Relaxed structures from a DFT study of these cases:
- a (001) superlattice of rock-salt SrO and BaO; 3 and 1 cation planes in turn, stress-free
- rock-salt BaO; stress-free

They can include metastable forms, forms that only their symmetry keeps from distorting, and reference structures, such as a clean host or a free molecule. Many lattices were held, and may come from another functional. Learned potentials proposed many of the starting structures, and made any amorphous part.

A crystal, started in the rock salt structure (BaSr3O4), relaxed in PBEsol with the lattice free:
{"group": "P4/mmm", "cell": {"a": 3.701, "c": 10.454}, "sites": [["Ba", "1a", 0, 0, 0], ["O", "1c", 0.5, 0.5, 0], ["O", "1d", 0.5, 0.5, 0.5], ["O", "2g", 0, 0, 0.2603], ["Sr", "1b", 0, 0, 0.5], ["Sr", "2h", 0.5, 0.5, 0.2574]]}

A crystal, started in the rock salt structure (BaSr3O4), relaxed in r2SCAN+rVV10 with the lattice free:
{"group": "P4/mmm", "cell": {"a": 3.715, "c": 10.494}, "sites": [["Ba", "1a", 0, 0, 0], ["O", "1c", 0.5, 0.5, 0], ["O", "1d", 0.5, 0.5, 0.5], ["O", "2g", 0, 0, 0.2605], ["Sr", "1b", 0, 0, 0.5], ["Sr", "2h", 0.5, 0.5, 0.2573]]}

A crystal, started in the rock salt structure (BaSr3O4), relaxed in LDA with the lattice free:
{"group": "P4/mmm", "cell": {"a": 3.662, "c": 10.344}, "sites": [["Ba", "1a", 0, 0, 0], ["O", "1c", 0.5, 0.5, 0], ["O", "1d", 0.5, 0.5, 0.5], ["O", "2g", 0, 0, 0.2604], ["Sr", "1b", 0, 0, 0.5], ["Sr", "2h", 0.5, 0.5, 0.2573]]}
